Relaxed structures: Nb5Mo

In Nb5Mo, a fraction x of the Mo atoms was replaced by W. Every composition used one cell of 12 atoms with 2 of these sites, and the atoms and the lattice relaxed.

Nb5Mo (C2/m), relaxed in PBEsol:
{"group": "C2/m", "cell": {"a": 7.953, "b": 4.575, "c": 5.629, "beta": 90.07}, "sites": [["Mo", "2c", 0, 0, 0.5], ["Nb", "2a", 0, 0, 0], ["Nb", "4i", 0.1666, 0.5, 0.6612], ["Nb", "4i", 0.1667, 0.5, 0.166]]}

Nb5W (C2/m), relaxed in PBEsol:
{"group": "C2/m", "cell": {"a": 7.953, "b": 4.579, "c": 5.644, "beta": 90.01}, "sites": [["Nb", "2a", 0, 0, 0], ["Nb", "4i", 0.1666, 0.5, 0.6634], ["Nb", "4i", 0.1666, 0.5, 0.1688], ["W", "2c", 0, 0, 0.5]]}
